Relaxed point defects in Si2W2Cs3N8 (Pmm2)

Each is one defect in a periodic cell, named by the atoms that it adds and removes. Nearby atoms may have rearranged, and its site needn't be the most stable one. Unless it was free, the lattice is the bulk crystal's, which may come from another functional.

One interstitial He atom (Cs12HeN32Si8W8, net moment 3.9 μB), relaxed in r2SCAN with the lattice free:
61
Lattice="11.5852 0 -0.0178 5.7797 -5.829 8.3232 -0.0259 -23.316 16.6641" pbc="T T T"
N 1.319 -2.968 2.769
N 4.318 -3.012 2.758
N 7.11 -2.985 2.772
N 10.09 -2.99 2.761
W 2.818 -2.993 3.8
W 8.603 -2.975 3.817
N 2.847 -4.397 5.028
N 8.558 -4.412 5.012
W 2.791 -5.871 6.165
W 8.578 -5.871 6.178
N 4.281 -5.871 7.223
N 7.075 -5.871 7.216
N 10.073 -5.871 7.223
N 12.871 -5.871 7.183
Cs 2.782 -8.787 8.2
Cs 8.609 -9.004 8.332
Si 5.68 -5.871 8.278
Si 11.486 -5.871 8.257
N 5.681 -10.216 9.094
N 11.552 -10.229 9.108
N 5.673 -7.345 9.146
N 11.505 -7.338 9.13
Si 11.502 -8.785 10.033
Si 5.692 -8.798 10.062
Cs 3.097 -11.7 10.281
He 8.461 -11.7 10.261
N 1.305 -14.586 11.113
N 4.284 -14.581 11.102
N 7.099 -14.603 11.092
N 10.098 -14.558 11.081
Cs 11.315 -11.7 11.986
W 8.598 -14.578 12.123
W 2.797 -14.596 12.158
N 2.81 -16.058 13.317
N 8.615 -16.053 13.288
N 14.338 -13.159 13.335
N 8.627 -13.173 13.351
Cs 5.681 -14.607 14.228
Cs 11.507 -14.771 14.312
W 8.617 -17.529 14.43
W 2.831 -17.529 14.459
N 4.346 -17.529 15.484
N 7.137 -17.529 15.512
N 10.126 -17.529 15.482
N 12.917 -17.529 15.494
Cs 8.562 -20.442 16.523
Si 5.726 -17.529 16.571
Si 11.529 -17.529 16.565
Cs 14.389 -20.225 16.655
N 5.746 -19 17.449
N 11.461 -19.012 17.417
N 5.699 -21.89 17.471
N 11.452 -21.883 17.47
Si 5.697 -20.444 18.374
Si 11.471 -20.43 18.385
Cs 2.778 -23.358 18.61
Cs 8.585 -23.358 18.659
N 8.59 -24.829 21.64
N 14.395 -24.833 21.611
Cs 11.461 -26.279 22.551
Cs 5.702 -26.116 22.653
